Relaxed point defects in LaBiMnO6 (P-31c)

Each is one defect in a periodic cell, named by the atoms that it adds and removes. Nearby atoms may have rearranged, and its site needn't be the most stable one. Unless it was free, the lattice is the bulk crystal's, which may come from another functional.

One interstitial He atom (Bi8HeLa8Mn8O48), relaxed in r2SCAN with the lattice free:
73
Lattice="5.3249 -8.9469 -0.1082 0.001 17.8945 0.0102 5.1232 17.9005 10.1844" pbc="T T T"
He 5.326 2.972 -0.075
La 5.336 -0.378 -0.04
La 5.342 8.58 -0.035
O 4.573 13.54 1.293
O 4.031 -1.82 1.39
O 1.984 2.878 1.41
O 4.504 4.597 1.394
O 1.229 6.329 1.397
O 4.04 7.143 1.416
O 4.305 10.383 1.384
O 1.217 15.231 1.429
O 4.336 1.408 1.458
O 1.962 11.872 1.474
O 1.856 9.161 1.552
O 1.875 18.075 1.553
Bi 5.437 11.92 2.261
Bi 5.42 2.988 2.353
Mn 5.074 6.001 2.521
Mn 2.764 10.481 2.524
Mn 5.093 14.937 2.483
Mn 2.762 19.395 2.536
Bi 2.416 7.47 2.727
Bi 2.419 16.381 2.734
O 5.999 13.615 3.435
O 5.964 4.684 3.514
O 6.642 1.842 3.634
O 3.525 5.94 3.643
O 5.885 7.376 3.597
O 6.61 10.773 3.585
O 3.829 11.615 3.595
O 3.54 14.833 3.602
O 5.874 16.314 3.586
O 3.302 9.075 3.69
O 3.271 17.993 3.721
O 3.797 20.533 3.658
La 7.853 4.09 4.945
La 7.821 13.076 4.944
La 5.25 9.325 5.097
La 5.227 18.266 5.108
O 6.456 11.561 6.39
O 4.506 13.331 6.391
O 7.206 15.042 6.45
O 7.197 6.044 6.461
O 3.907 10.8 6.481
O 4.219 16.469 6.537
O 6.432 20.557 6.456
O 4.429 22.261 6.482
O 7.111 8.739 6.567
O 7.088 17.722 6.589
O 3.947 19.707 6.56
O 4.225 25.437 6.555
Bi 5.344 14.934 7.413
Bi 5.326 23.873 7.426
Mn 7.99 7.424 7.55
Mn 4.994 11.913 7.551
Mn 7.992 16.403 7.559
Bi 7.646 10.435 7.745
Mn 4.979 20.86 7.651
Bi 7.643 19.417 7.754
O 5.933 13.224 8.522
O 8.747 20.998 8.569
O 5.865 22.188 8.622
O 9.051 24.172 8.645
O 5.751 28.373 8.632
O 8.519 8.827 8.727
O 8.74 11.983 8.657
O 9.041 15.263 8.65
O 6.528 16.07 8.746
O 8.517 17.811 8.735
O 5.787 19.491 8.741
O 6.53 25.005 8.748
La 7.742 13.804 10.079
La 7.729 22.754 10.087
